Relaxed structures from a DFT study of Si on Hf's site next to interstitial O in HfO2 (P21/c)

They can include metastable forms, forms that only their symmetry keeps from distorting, and reference structures, such as a clean host or a free molecule. Many lattices were held, and may come from another functional. Learned potentials proposed many of the starting structures, and made any amorphous part.

A supercell with the defect (47 Hf, 97 O and 1 Si atoms, charge -1, net moment 1 μB), relaxed in HSE06:
145
Lattice="-4.2489 10.3633 -5.2169 4.2489 10.3633 5.2169 11.0918 -5.1816 -5.2374" pbc="T T T"
O 6.722 5.95 -8.925
O 6.76 9.069 -7.723
O 6.51 3.71 -7.611
O 5.719 6.852 -7.473
O 8.501 0.897 -7.063
O 8.529 6.191 -7.128
O 8.518 11.278 -7.064
O 3.268 5.987 -6.975
Hf 5.103 10.111 -6.792
Hf 5.091 4.943 -6.729
Hf 7.284 2.355 -6.316
Hf 2.198 7.551 -6.296
Hf 7.253 7.63 -6.198
O 8.96 -1.645 -5.98
O 3.884 3.483 -5.972
O 9.002 3.511 -6.03
O 3.904 8.639 -5.991
O -1.207 8.66 -6.017
O 9.011 8.689 -5.989
O 10.844 1.263 -5.36
O 5.762 11.611 -5.356
O 5.747 1.244 -5.346
O 10.852 6.431 -5.348
O 0.593 6.471 -5.32
O 0.636 11.63 -5.349
O 10.864 11.593 -5.349
O 5.741 6.403 -5.165
O 6.218 3.908 -5.058
O 1.086 9.12 -5.094
O 6.211 9.1 -5.105
O -2.121 12.023 -4.471
O 8.071 1.697 -4.421
O 2.914 6.908 -4.391
O 8.092 6.852 -4.444
O 2.933 12.079 -4.43
O 8.088 12.083 -4.44
Hf 9.875 -2.535 -4.184
Hf -0.49 7.99 -4.16
Hf 4.655 13.171 -4.154
Hf 4.654 2.801 -4.133
Hf 9.763 2.798 -4.138
Hf 4.635 7.973 -4.111
Hf 9.776 7.995 -4.133
Hf -0.411 13.217 -4.146
Hf 9.817 13.254 -4.142
Hf 6.931 0.173 -3.703
Hf 11.983 0.2 -3.716
Hf 1.749 5.398 -3.694
Hf 6.862 5.383 -3.656
Hf 11.994 5.402 -3.694
Hf 1.751 10.594 -3.708
Hf 6.897 10.613 -3.715
Hf 11.985 10.584 -3.717
Hf 6.875 15.753 -3.684
Si -2.768 10.913 -3.468
O 8.635 -0.93 -3.408
O 3.461 4.292 -3.383
O 8.587 4.29 -3.405
O 3.443 9.487 -3.413
O 8.57 9.459 -3.404
O -1.752 9.624 -3.421
O 3.476 14.68 -3.427
O 8.545 14.658 -3.366
O 10.425 11.636 -2.76
O 5.314 11.689 -2.77
O 5.343 1.319 -2.738
O 10.43 1.332 -2.748
O 0.196 6.528 -2.735
O 5.292 6.518 -2.66
O 10.406 6.508 -2.741
O 0.179 11.71 -2.729
O 5.283 16.882 -2.733
O 5.804 -1.346 -2.495
O 5.775 3.844 -2.474
O 10.895 3.844 -2.515
O 0.662 3.853 -2.525
O 0.576 9.041 -2.502
O 5.774 9.025 -2.52
O 10.902 9.015 -2.51
O 0.682 14.221 -2.498
O 5.763 14.197 -2.514
O 2.533 0.882 -1.864
O 12.711 6.067 -1.869
O 7.643 0.853 -1.821
O 2.491 6.045 -1.807
O 7.626 6.058 -1.801
O 2.484 11.233 -1.825
O 7.629 11.252 -1.841
O 2.497 16.417 -1.805
Hf 4.216 10.149 -1.558
Hf 4.226 -0.213 -1.55
Hf -0.916 4.945 -1.507
Hf 4.214 4.967 -1.513
Hf 9.347 4.966 -1.535
Hf -0.852 10.138 -1.451
Hf 9.345 10.147 -1.546
Hf -0.894 15.341 -1.517
Hf 4.214 15.347 -1.545
Hf 1.328 2.378 -1.197
Hf 6.46 2.358 -1.106
Hf 11.581 2.383 -1.086
Hf 1.32 7.538 -1.086
Hf 6.438 7.561 -1.084
Hf 11.576 7.553 -1.084
Hf 1.329 12.747 -1.089
Hf 6.452 12.748 -1.111
Hf 1.284 17.971 -1.087
O 3.049 3.478 -0.77
O 8.16 3.455 -0.819
O 13.191 3.565 -0.776
O 3.024 8.654 -0.818
O 8.15 8.656 -0.808
O 3.043 13.825 -0.831
O -0.383 1.538 -0.578
O 4.894 11.628 -0.202
O 4.871 6.439 -0.094
O 9.997 6.443 -0.123
O 0.185 19.403 -0.041
O 0.277 3.934 0.105
O 5.373 3.934 0.118
O 10.449 3.931 0.107
O 0.241 9.103 0.114
O 5.342 9.106 0.064
O 10.466 9.098 0.105
O 0.253 14.267 0.118
O 5.345 14.309 0.093
O 12.339 6.843 0.769
O 2.073 6.894 0.775
O 7.182 6.914 0.796
O 2.078 12.071 0.771
O 7.201 12.067 0.76
O 2.056 17.299 0.813
Hf 3.79 13.17 1.044
Hf 3.783 7.99 1.065
Hf 8.913 7.985 1.069
Hf 6.018 5.423 1.54
Hf 6.033 10.563 1.457
O 2.626 4.297 1.815
O 2.601 9.475 1.81
O 7.752 9.481 1.798
O 2.608 14.655 1.812
O 4.521 11.683 2.32
O 4.433 6.532 2.497
O 4.947 9.036 2.645
Hf 3.381 10.157 3.673
